Relaxed surfaces of InTaO3 (Fd-3m)

Miller indices refer to the conventional cell with roughly a = 10.6 Å. A slab's termination, or an adsorbate's site, needn't be the most stable one. Unless it was free, the lattice is the bulk crystal's, which may come from another functional.

A (331) slab (20 In, 60 O and 20 Ta atoms), relaxed in r2SCAN with the first 41 atoms held:
100
Lattice="7.4823 0 0 3.7411 16.3072 0 0 0 28.7057" pbc="T T F"
O 5.612 5.36 11.698
O 1.871 2.785 12.305
O 3.277 12.981 12.301
O 7.947 12.981 12.301
O 4.205 7.618 12.611
O 7.018 7.618 12.611
In 3.741 0.858 12.759
In 7.482 0.858 12.759
Ta 5.612 9.012 12.759
In 9.353 9.012 12.759
O 4.205 10.406 12.908
O 7.018 10.406 12.908
O 3.277 5.043 13.218
O 7.947 5.043 13.218
O 9.353 15.239 13.213
O 5.612 12.664 13.82
Ta 1.871 3.862 13.973
In 5.612 3.862 13.973
Ta 3.741 12.016 13.973
Ta 7.482 12.016 13.973
O 9.353 11.368 14.126
O 3.277 2.681 14.728
O 7.947 2.681 14.728
O 5.612 8.793 14.733
O 3.277 13.626 15.038
O 7.947 13.626 15.038
In 3.741 6.866 15.187
In 7.482 6.866 15.187
In 5.612 15.02 15.187
Ta 9.353 15.02 15.187
O 4.205 0.107 15.335
O 7.018 0.107 15.335
O 1.871 4.94 15.641
O 4.205 11.051 15.645
O 7.018 11.051 15.645
O 5.612 2.365 16.248
Ta 3.741 1.717 16.401
Ta 7.482 1.717 16.401
Ta 5.612 9.87 16.401
In 9.353 9.87 16.401
O 1.871 1.068 16.553
O 5.514 6.392 7.729
O 5.652 9.321 8.144
In 5.42 4.297 8.209
O 5.515 0.483 8.649
O 2.548 2.171 8.78
O 5.472 16.045 8.923
Ta 5.584 7.684 9.028
Ta 7.406 0.235 9.34
Ta 3.679 0.516 9.369
In 6.043 10.816 9.572
O 7.142 7.037 9.899
O 4.022 7.115 9.932
O 9.376 13.006 9.971
O 7.762 1.714 10.276
Ta 2.038 3.152 10.371
O 8.119 4.42 10.392
O 3.344 4.456 10.383
In 8.889 10.995 10.436
O 7.844 15.384 10.549
O 10.72 15.406 10.705
O 3.79 1.706 10.765
O 5.617 9.137 10.823
In 5.653 13.629 11.315
Ta 7.487 6.01 11.492
Ta 3.738 6.079 11.53
Ta 9.341 14.06 11.492
O 1.868 6.632 11.553
O 7.157 8.556 17.089
O 9.184 14.77 17.197
O 4.403 8.738 17.38
O 8.033 3.312 17.527
Ta 1.947 4.756 17.477
In 5.779 5.075 17.493
In 7.982 12.462 17.508
O 3.229 3.317 17.645
O 3.319 6.047 17.8
O 4.279 0.932 18.135
O 6.144 10.812 18.087
O 6.979 0.984 18.237
O 8.125 5.87 18.381
Ta 7.517 7.776 18.73
Ta 9.607 15.753 18.739
O 1.927 8.19 18.824
In 5.211 13.794 18.827
O 5.741 6.881 18.982
Ta 3.757 7.635 19.101
In 4.606 2.861 19.43
O 3.504 14.807 19.444
O 4.325 12.06 19.627
In 2.772 0.126 19.691
In 7.94 2.406 19.771
Ta 5.46 10.635 19.873
O 7.079 8.993 20.042
O 4.292 9.148 20.177
O 8.435 15.641 20.158
O 3.551 6.484 20.517
O 6.541 11.322 21.175
In 5.441 5.808 21.3
In 8.383 10.233 21.633

A (331) slab (20 In, 60 O and 20 Ta atoms), relaxed in r2SCAN with the first 39 atoms held:
100
Lattice="7.4823 0 0 3.7411 16.3072 0 0 0 27.6404" pbc="T T F"
Ta 3.741 6.008 11.545
Ta 7.482 6.008 11.545
In 5.612 14.162 11.545
Ta 9.353 14.162 11.545
O 5.612 5.36 11.698
O 1.871 2.785 12.305
O 3.277 12.981 12.301
O 7.947 12.981 12.301
O 4.205 7.618 12.611
O 7.018 7.618 12.611
In 3.741 0.858 12.759
In 7.482 0.858 12.759
Ta 5.612 9.012 12.759
In 9.353 9.012 12.759
O 4.205 10.406 12.908
O 7.018 10.406 12.908
O 3.277 5.043 13.218
O 7.947 5.043 13.218
O 9.353 15.239 13.213
O 5.612 12.664 13.82
Ta 1.871 3.862 13.973
In 5.612 3.862 13.973
Ta 3.741 12.016 13.973
Ta 7.482 12.016 13.973
O 9.353 11.368 14.126
O 3.277 2.681 14.728
O 7.947 2.681 14.728
O 5.612 8.793 14.733
O 3.277 13.626 15.038
O 7.947 13.626 15.038
In 3.741 6.866 15.187
In 7.482 6.866 15.187
In 5.612 15.02 15.187
Ta 9.353 15.02 15.187
O 4.205 0.107 15.335
O 7.018 0.107 15.335
O 1.871 4.94 15.641
O 4.205 11.051 15.645
O 7.018 11.051 15.645
O 5.612 7.06 7.462
In 3.898 5.405 7.875
In 7.325 5.405 7.875
In 1.871 8.125 8.331
O 1.871 3.56 8.395
O 5.612 0.111 8.554
O 4.036 9.211 8.61
O 7.188 9.211 8.61
O 5.612 15.716 8.757
Ta 5.612 8.127 8.96
Ta 3.726 16.245 9.232
Ta 7.497 16.245 9.232
O 0.463 1.566 9.775
O 3.278 1.566 9.775
O 9.353 13.774 9.782
O 4.248 6.807 9.855
O 6.975 6.807 9.855
Ta 1.871 3.189 10.137
In 3.917 10.866 10.069
In 7.306 10.866 10.069
O 3.384 4.289 10.544
O 7.84 4.289 10.544
In 5.612 3.215 10.675
O 5.612 9.276 10.835
O 7.809 15.556 10.877
O 10.897 15.556 10.877
O 1.871 6.575 11.356
O 5.612 2.402 16.216
Ta 5.612 9.954 16.279
Ta 3.773 1.721 16.437
Ta 7.451 1.721 16.437
O 1.871 1.077 16.653
O 4.171 8.614 17.12
O 7.052 8.614 17.12
In 9.353 12.27 17.091
O 9.353 14.676 17.175
O 3.232 3.322 17.523
O 7.992 3.322 17.523
Ta 1.871 4.641 17.478
O 4.274 0.832 18.079
O 6.949 0.832 18.079
O 5.612 10.681 18.142
O 3.204 5.885 18.285
O 8.019 5.885 18.285
In 5.612 4.454 18.683
Ta 3.79 7.71 18.678
Ta 7.434 7.71 18.678
Ta 9.353 15.756 18.705
O 5.612 6.898 18.834
In 4.148 13.171 18.9
In 7.075 13.171 18.9
O 1.871 8.156 18.952
In 1.871 0.534 19.183
O 7.953 14.942 19.659
O 10.753 14.942 19.659
Ta 5.612 10.41 19.97
O 4.255 8.868 20.105
O 6.969 8.868 20.105
O 4.189 11.568 20.393
O 7.034 11.568 20.393
In 9.353 10.112 20.839

A (100) slab (8 In, 24 O and 8 Ta atoms), relaxed in r2SCAN with the first 16 atoms held:
40
Lattice="7.4823 0 0 0 7.4823 0 0 0 25.4815" pbc="T T F"
O 5.612 3.741 10.752
In 0 0 11.418
In 3.741 0 11.418
Ta 0 3.741 11.418
Ta 3.741 3.741 11.418
O 1.871 3.741 12.084
O 4.205 2.335 12.741
O 7.018 2.335 12.741
O 4.205 5.147 12.741
O 7.018 5.147 12.741
O 5.612 0 13.397
In 1.871 1.871 14.063
Ta 5.612 1.871 14.063
In 1.871 5.612 14.063
Ta 5.612 5.612 14.063
O 5.612 3.741 14.729
In 4.668 1.6 6.602
In 6.556 5.882 6.602
O 2.752 1.362 7.268
O 0.989 6.12 7.268
O 1.871 3.741 8.261
Ta 2.019 1.925 8.923
Ta 1.722 5.558 8.923
O 1.871 0 9.479
O 0.479 2.338 10.072
O 3.42 2.254 10.072
O 3.262 5.144 10.072
O 0.321 5.228 10.072
O 4.208 1.392 15.41
O 7.099 1.549 15.409
O 4.125 5.933 15.409
O 7.015 6.091 15.41
O 1.871 0 16.003
Ta 7.428 0.149 16.558
Ta 3.795 7.333 16.558
O 5.612 0 17.22
O 0.509 0.881 18.214
O 3.233 6.601 18.214
In 0.27 2.797 18.88
In 3.471 4.685 18.88
